Relaxed structures from a DFT study of Ti on In's site in In3AlAs4 (P-43m)

They can include metastable forms and reference structures, such as a clean host or a free molecule. Learned potentials proposed many of the starting structures, and made any amorphous part.

A periodic cell (Al6As24In17Ti, net moment 1 μB), relaxed in DD-RSH-CAM:
48
Lattice="-5.9727 -5.9727 5.9727 -5.9727 5.9727 5.9727 -5.9727 0 -11.9455" pbc="T T T"
In -8.927 0.014 -8.951
As -10.504 -1.42 -7.407
As -7.314 1.452 -7.429
In -8.983 -3.001 -5.96
Al -5.972 -0.009 -5.959
In -8.931 2.974 -5.987
As -10.605 -4.513 -4.51
As -13.282 -1.449 -4.53
As -7.414 -1.437 -4.54
As -10.499 1.435 -4.546
As -4.544 1.435 -4.539
Ti -11.95 -2.976 -2.981
In -5.977 -2.986 -2.982
In -14.903 -0.026 -2.998
In -8.983 -0.028 -2.975
In -2.985 0.004 -2.987
In -11.943 2.989 -2.985
In -5.979 2.988 -2.978
As -16.474 -1.432 -1.429
As -10.606 -1.447 -1.442
As -4.539 -1.43 -1.428
As -13.386 1.435 -1.424
As -7.41 1.413 -1.432
As -10.513 4.543 -1.423
In -8.981 -2.976 -0.019
Al -11.956 0.018 0.018
Al -5.966 0.001 0
In -8.955 2.979 -0.001
As -13.384 -1.42 1.439
As -7.402 -1.433 1.416
As -10.512 1.434 1.441
As -4.529 1.427 1.429
As -7.4 4.541 1.43
In -5.959 -2.985 2.979
In -14.961 0.018 2.977
In -8.956 -0.011 2.986
In -5.959 2.989 2.983
As -7.397 -4.538 4.537
As -13.384 1.428 4.545
As -7.399 1.434 4.531
As -10.512 -1.43 4.558
In -8.934 -2.977 5.988
Al -11.95 0.002 5.975
Al -5.959 0.019 5.959
In -8.957 2.979 5.972
Al -5.97 5.969 5.964
As -10.503 1.413 7.405
As -7.399 4.541 7.395

A periodic cell (Al6As24In17Ti, charge -3, net moment 2 μB), relaxed in DD-RSH-CAM:
48
Lattice="-5.9727 -5.9727 5.9727 -5.9727 5.9727 5.9727 -5.9727 0 -11.9455" pbc="T T T"
In -8.896 0.006 -8.883
As -7.269 1.404 -7.397
Al -11.955 0.019 -5.953
In -8.877 2.929 -6.023
In -9.095 -3.023 -5.924
Al -6.034 -0.068 -5.849
As -10.489 1.473 -4.555
As -13.354 4.539 -4.55
As -10.573 -4.594 -4.47
As -13.25 -1.467 -4.483
As -7.495 -1.499 -4.458
As -4.564 1.326 -4.428
In -14.83 -0.007 -2.989
In -11.902 3.011 -2.952
In -5.999 -2.956 -2.852
In -2.917 -0.022 -2.937
In -8.934 0.098 -2.921
Ti -11.771 -2.917 -2.838
As -16.418 -1.437 -1.439
As -13.405 1.526 -1.382
As -7.311 1.487 -1.387
As -10.486 4.576 -1.385
As -4.519 -1.389 -1.35
As -10.537 -1.127 -1.348
In -9.821 -3.678 -0.829
Al -17.849 -0.015 -0.005
In -8.967 2.961 0.017
Al -6.007 -0.029 0.115
Al -11.935 0.161 0.068
As -7.587 -1.594 1.17
As -13.309 -1.449 1.397
As -4.478 1.412 1.45
As -7.355 4.524 1.436
As -10.512 1.51 1.561
In -6.06 -2.867 2.874
In -8.836 -0.063 2.881
In -11.863 -2.949 3.005
In -14.854 -0.008 2.963
In -5.907 2.98 2.99
As -7.317 -4.529 4.536
As -4.591 -1.415 4.53
As -7.383 1.434 4.52
As -10.398 -1.418 4.551
As -13.306 1.379 4.637
In -8.863 -2.975 6.009
Al -11.854 -0.026 5.991
In -8.957 2.956 5.993
As -10.493 1.424 7.47

A periodic cell (Al6As24In17Ti, charge -2, net moment 3 μB), relaxed in DD-RSH-CAM:
48
Lattice="-5.9727 -5.9727 5.9727 -5.9727 5.9727 5.9727 -5.9727 0 -11.9455" pbc="T T T"
In -8.932 -0.025 -8.925
As -7.371 1.412 -7.401
In -8.992 -3.01 -5.956
Al -11.943 -0.001 -5.964
Al -6.015 -0.016 -5.95
In -8.919 2.977 -5.999
As -4.548 1.42 -4.551
As -10.565 -4.542 -4.541
As -13.272 -1.466 -4.528
As -7.432 -1.442 -4.513
As -10.505 1.446 -4.549
Ti -11.947 -3.032 -2.964
In -5.997 -2.988 -2.961
In -14.875 -0.051 -3.035
In -2.981 0.014 -2.987
In -11.935 2.993 -2.977
In -9.015 -0.029 -2.944
As -10.591 -1.459 -1.434
As -16.465 -1.437 -1.449
As -4.551 -1.415 -1.424
As -13.38 1.432 -1.434
As -7.396 1.426 -1.444
As -10.514 4.555 -1.408
In -8.988 -2.964 -0.025
Al -17.886 -0.013 -0.019
Al -11.938 0.006 -0.01
Al -5.966 0.034 0.01
In -8.955 2.969 -0.005
As -13.358 -1.427 1.429
As -7.413 -1.407 1.418
As -4.509 1.423 1.439
As -10.539 1.453 1.443
As -7.395 4.547 1.418
In -14.959 0.002 2.945
In -11.925 -2.985 2.992
In -5.981 -2.979 2.968
In -8.951 0.05 2.98
In -5.951 2.993 2.967
As -7.4 -4.534 4.549
As -10.504 -1.398 4.542
As -4.56 -1.438 4.546
As -13.398 1.414 4.547
As -7.377 1.452 4.536
In -8.932 -2.935 5.998
Al -11.94 0.025 5.974
In -8.962 2.988 5.963
As -10.503 1.427 7.41
As -7.393 4.538 7.386
